Relaxed structures: Fm-3m YH2(111) on P-3m1 La2O2S(0001)

9 cells of YH2(111) on 7 of La2O2S(0001), with [1-10] along [5-4-10]; the film is strained by −2.9% and −2.9% in the plane and +1.1% along its normal. The learned potential PET-MAD placed the film on the substrate, for up to three pairs of terminations. DFT then relaxed up to 6 Å on each side of the interface, with the rest of the substrate held and the rest of the film rigid, and the same atoms of each slab alone.

The interface (72 H, 42 La, 42 O, 21 S and 36 Y atoms), relaxed in r2SCAN+rVV10:
213
Lattice="-2.0212 10.5025 0 -8.0848 -7.0017 0 0 0 44.8" pbc="T T F"
O -8.09 -4.671 6.558
O -6.069 -1.17 6.558
O -2.026 -1.17 6.558
O -8.09 2.33 6.558
O -4.048 2.33 6.558
O -6.069 5.831 6.558
O -2.026 5.831 6.558
La -8.091 -2.337 7.126
La -4.048 -2.337 7.126
La -6.07 1.164 7.126
La -2.027 1.164 7.126
La -8.091 4.665 7.126
La -4.048 4.665 7.126
La -2.027 8.166 7.126
S -6.069 -3.5 9.094
S -8.09 0 9.094
S -4.047 0 9.094
S -0.005 0.001 9.094
S -6.069 3.501 9.094
S -2.026 3.501 9.094
S -4.047 7.002 9.094
La -8.092 -4.671 11.051
La -6.071 -1.17 11.051
La -2.028 -1.17 11.051
La -8.092 2.331 11.051
La -4.049 2.331 11.051
La -6.071 5.832 11.051
La -2.028 5.832 11.051
O -8.085 -2.334 11.683
O -4.042 -2.334 11.683
O -6.064 1.167 11.683
O -2.021 1.167 11.683
O -8.085 4.668 11.683
O -4.042 4.668 11.683
O -2.021 8.169 11.683
O -8.085 -4.668 13.463
O -6.064 -1.167 13.463
O -2.021 -1.167 13.463
O -8.085 2.334 13.463
O -4.042 2.334 13.463
O -6.064 5.835 13.463
O -2.021 5.835 13.463
La -8.085 -2.334 14.097
La -4.042 -2.334 14.097
La -6.064 1.167 14.097
La -2.021 1.167 14.097
La -8.085 4.668 14.097
La -4.042 4.668 14.097
La -2.021 8.169 14.097
S -6.064 -3.501 16.039
S -8.085 0 16.039
S -4.042 0 16.039
S 0 0 16.039
S -6.064 3.501 16.039
S -2.021 3.501 16.039
S -4.042 7.002 16.039
La -8.085 -4.668 17.98
La -6.064 -1.167 17.98
La -2.021 -1.167 17.98
La -8.085 2.334 17.98
La -4.042 2.334 17.98
La -6.064 5.835 17.98
La -2.021 5.835 17.98
O -8.085 -2.334 18.614
O -4.042 -2.334 18.614
O -6.064 1.167 18.614
O -2.021 1.167 18.614
O -8.085 4.668 18.614
O -4.042 4.668 18.614
O -2.021 8.169 18.614
O -8.085 -4.668 20.394
O -6.064 -1.167 20.394
O -2.021 -1.167 20.394
O -8.085 2.334 20.394
O -4.042 2.334 20.394
O -6.064 5.835 20.394
O -2.021 5.835 20.394
La -8.083 -2.324 21.027
La -4.054 -2.342 21.017
La -6.061 1.179 21.023
La -2.009 1.155 21.025
La -4.031 4.665 21.015
La -2.034 8.176 21.03
La -8.086 4.675 21.053
S -4.104 6.967 22.849
S -1.962 3.457 22.901
S -6.133 -3.459 23.044
S -4.016 -0.02 22.954
S -8.124 0.139 22.982
S -5.943 3.576 23.074
S -2.019 10.437 23.109
La -2.04 5.776 24.826
La -2.163 -1.388 24.912
La -6.146 -0.985 24.865
La -3.861 2.216 24.928
La -7.777 2.598 25.021
La -6.152 6.066 25.024
La -8.267 -4.797 25.087
O -8.12 4.816 25.435
O -4.374 -2.252 25.71
O -1.979 0.81 25.702
O -5.897 1.245 25.67
O -8.109 -1.493 25.842
O -3.748 7.001 25.815
O -2.498 3.777 25.874
H -9.352 0.698 27.067
H -8.567 -3.401 27.312
H -2.594 -1.594 27.331
H -6.052 -0.713 27.331
H -3.581 1.785 27.343
H -7.98 -6.338 27.389
H -5.307 -4.181 27.433
H -7.022 2.937 27.361
H -4.28 5.178 27.426
Y -8.086 -1.113 28.035
Y -5.553 1.351 28.032
Y -3.425 7.197 28.021
Y -4.65 -2.169 28.084
Y -2.001 0.294 28.066
Y -2.763 3.674 28.064
Y -8.895 2.461 28.406
Y -6.113 4.748 28.404
Y -7.313 -4.551 28.503
H -4.076 -0.154 28.824
H -2.048 5.615 28.77
H -6.674 -2.533 28.937
H -7.508 0.852 28.894
H -5.39 6.763 28.923
H -2.85 9.137 28.941
H -1.358 2.171 28.977
H -4.736 3.191 28.969
H -8.104 4.332 29.087
H -4.724 -2.148 30.371
H -8.1 -1.022 30.368
H -2.078 0.199 30.364
H -5.432 1.32 30.358
H -2.739 3.662 30.399
H -3.416 7.171 30.37
H -8.82 2.471 30.513
H -6.074 4.807 30.516
H -7.429 -4.495 30.586
Y -2.049 5.621 31.127
Y -6.743 -2.535 31.216
Y -4.08 -0.216 31.153
Y -7.44 0.917 31.182
Y -1.391 2.115 31.212
Y -4.743 3.246 31.219
Y -5.427 6.781 31.195
Y -2.772 9.117 31.197
Y -8.11 4.415 31.292
H -8.137 -6.456 32.023
H -5.413 -4.112 32.022
H -8.792 -2.928 31.995
H -2.755 -1.773 31.995
H -6.08 -0.602 31.994
H -9.48 0.551 31.993
H -3.4 1.704 31.994
H -6.76 2.848 32.023
H -4.061 5.218 31.987
H -6.768 -2.548 33.44
H -4.073 -0.214 33.44
H -7.441 0.952 33.44
H -1.378 2.119 33.44
H -4.746 3.286 33.44
H -8.115 4.453 33.44
H -2.051 5.62 33.44
H -5.42 6.787 33.44
H -2.725 9.121 33.44
Y -8.114 -6.44 34.224
Y -5.419 -4.106 34.224
Y -8.788 -2.939 34.224
Y -2.725 -1.772 34.224
Y -6.093 -0.605 34.224
Y -9.462 0.562 34.224
Y -3.398 1.729 34.224
Y -6.767 2.896 34.224
Y -4.072 5.23 34.224
H -7.441 -4.492 35.039
H -4.745 -2.158 35.039
H -8.114 -0.991 35.039
H -2.051 0.176 35.039
H -5.419 1.342 35.039
H -8.788 2.509 35.039
H -2.724 3.676 35.039
H -6.093 4.843 35.039
H -3.398 7.177 35.039
H -8.115 -6.437 36.499
H -5.42 -4.103 36.499
H -8.789 -2.936 36.499
H -2.725 -1.769 36.499
H -6.094 -0.602 36.499
H -9.463 0.565 36.499
H -3.399 1.732 36.499
H -6.768 2.899 36.499
H -4.073 5.233 36.499
Y -7.437 -4.492 37.23
Y -4.742 -2.158 37.23
Y -8.11 -0.992 37.23
Y -2.047 0.175 37.23
Y -5.415 1.342 37.23
Y -8.784 2.509 37.23
Y -2.72 3.676 37.23
Y -6.089 4.843 37.23
Y -3.394 7.177 37.23
H -6.759 -2.541 38.203
H -4.064 -0.207 38.203
H -7.433 0.96 38.203
H -1.369 2.127 38.203
H -4.738 3.294 38.203
H -8.107 4.46 38.203
H -2.043 5.627 38.203
H -5.412 6.794 38.203
H -2.717 9.128 38.203

The strained slab of Fm-3m YH2(111) alone (72 H and 36 Y atoms), relaxed in r2SCAN+rVV10:
108
Lattice="-2.0212 10.5025 0 -8.0848 -7.0017 0 0 0 24" pbc="T T F"
H -8.116 -6.43 6.555
H -5.421 -4.097 6.555
H -8.79 -2.93 6.555
H -2.726 -1.763 6.555
H -6.095 -0.596 6.555
H -9.464 0.571 6.555
H -3.4 1.738 6.555
H -6.769 2.905 6.555
H -4.074 5.239 6.555
Y -7.443 -4.487 7.543
Y -4.748 -2.153 7.543
Y -8.117 -0.986 7.543
Y -2.053 0.181 7.543
Y -5.422 1.348 7.543
Y -8.791 2.515 7.543
Y -2.727 3.682 7.543
Y -6.096 4.849 7.543
Y -3.401 7.182 7.543
H -6.769 -2.542 8.218
H -4.074 -0.208 8.218
H -7.443 0.959 8.218
H -1.379 2.126 8.218
H -4.748 3.293 8.218
H -8.117 4.46 8.218
H -2.053 5.627 8.218
H -5.422 6.794 8.218
H -2.727 9.128 8.218
H -7.444 -4.486 9.699
H -4.749 -2.152 9.699
H -8.118 -0.985 9.699
H -2.054 0.182 9.699
H -5.423 1.349 9.699
H -8.792 2.515 9.699
H -2.728 3.683 9.699
H -6.097 4.849 9.699
H -3.402 7.183 9.699
Y -6.771 -2.542 10.489
Y -4.076 -0.208 10.489
Y -7.445 0.958 10.489
Y -1.381 2.125 10.489
Y -4.75 3.292 10.489
Y -8.119 4.459 10.489
Y -2.055 5.626 10.489
Y -5.424 6.793 10.489
Y -2.729 9.127 10.489
H -8.119 -6.433 11.288
H -5.424 -4.1 11.288
H -8.793 -2.933 11.288
H -2.729 -1.766 11.288
H -6.098 -0.599 11.288
H -9.467 0.568 11.288
H -3.403 1.735 11.288
H -6.772 2.902 11.288
H -4.077 5.236 11.288
H -6.771 -2.534 12.723
H -4.076 -0.2 12.723
H -7.445 0.967 12.723
H -1.381 2.134 12.723
H -4.75 3.301 12.723
H -8.119 4.468 12.723
H -2.055 5.635 12.723
H -5.424 6.802 12.723
H -2.729 9.136 12.723
Y -8.118 -6.425 13.507
Y -5.423 -4.091 13.507
Y -8.792 -2.924 13.507
Y -2.728 -1.757 13.507
Y -6.097 -0.59 13.507
Y -9.465 0.577 13.507
Y -3.402 1.744 13.507
Y -6.77 2.911 13.507
Y -4.075 5.245 13.507
H -7.444 -4.478 14.322
H -4.749 -2.144 14.322
H -8.118 -0.977 14.322
H -2.054 0.19 14.322
H -5.423 1.357 14.322
H -8.791 2.524 14.322
H -2.728 3.691 14.322
H -6.096 4.858 14.322
H -3.402 7.192 14.322
H -8.119 -6.422 15.782
H -5.424 -4.088 15.782
H -8.793 -2.921 15.782
H -2.729 -1.754 15.782
H -6.098 -0.588 15.782
H -9.466 0.579 15.782
H -3.403 1.746 15.782
H -6.771 2.913 15.782
H -4.076 5.247 15.782
Y -7.44 -4.478 16.513
Y -4.745 -2.144 16.513
Y -8.114 -0.977 16.513
Y -2.05 0.19 16.513
Y -5.419 1.357 16.513
Y -8.787 2.524 16.513
Y -2.724 3.691 16.513
Y -6.093 4.858 16.513
Y -3.398 7.192 16.513
H -6.763 -2.526 17.486
H -4.068 -0.193 17.486
H -7.436 0.974 17.486
H -1.373 2.141 17.486
H -4.741 3.308 17.486
H -8.11 4.475 17.486
H -2.046 5.642 17.486
H -5.415 6.809 17.486
H -2.72 9.143 17.486
